Relaxed point defects in Sr6ZnHfB6O18 (R-3)

Each is one defect in a periodic cell, named by the atoms that it adds and removes. Nearby atoms may have rearranged, and its site needn't be the most stable one. Unless it was free, the lattice is the bulk crystal's, which may come from another functional.

One interstitial O atom (B6HfO19Sr6Zn), relaxed in r2SCAN with the lattice free:
33
Lattice="6.0756 3.4937 3.0891 -6.1709 3.5184 3.252 -0.0257 -7.0004 3.1556" pbc="T T T"
Zn -0.099 0.162 0.251
O 0.494 1.7 1.571
O 1.164 -1.481 1.66
B -1.498 -1.42 2.214
B -0.607 2.049 2.316
B 1.978 -0.657 2.369
Sr 2.393 2.09 3.348
Sr 0.565 -3.204 3.397
Sr -3.249 1.222 3.399
O -1.287 -1.134 3.572
O 1.651 -0.404 3.721
O -0.633 1.7 3.672
O 4.408 3.124 4.427
O 1.553 4.253 4.411
O 2.982 -3.453 4.513
O -4.447 -0.858 4.679
Hf -0.091 0.012 4.744
O -0.657 5.158 4.766
O 4.424 0.771 4.932
O -1.664 -4.22 4.964
O 5.034 -2.269 4.97
O -3.035 3.413 5.145
O 1.166 1.437 5.727
O 0.354 -1.722 5.775
O -4.483 -3.495 5.906
Sr 3.036 -1.188 5.986
O -1.614 0.452 6.026
Sr -0.769 3.19 6.146
Sr -2.492 -2.115 6.196
B 0.405 -2.086 7.148
B 1.453 1.519 7.067
B -1.961 0.534 7.382
O 1.617 0.203 7.559
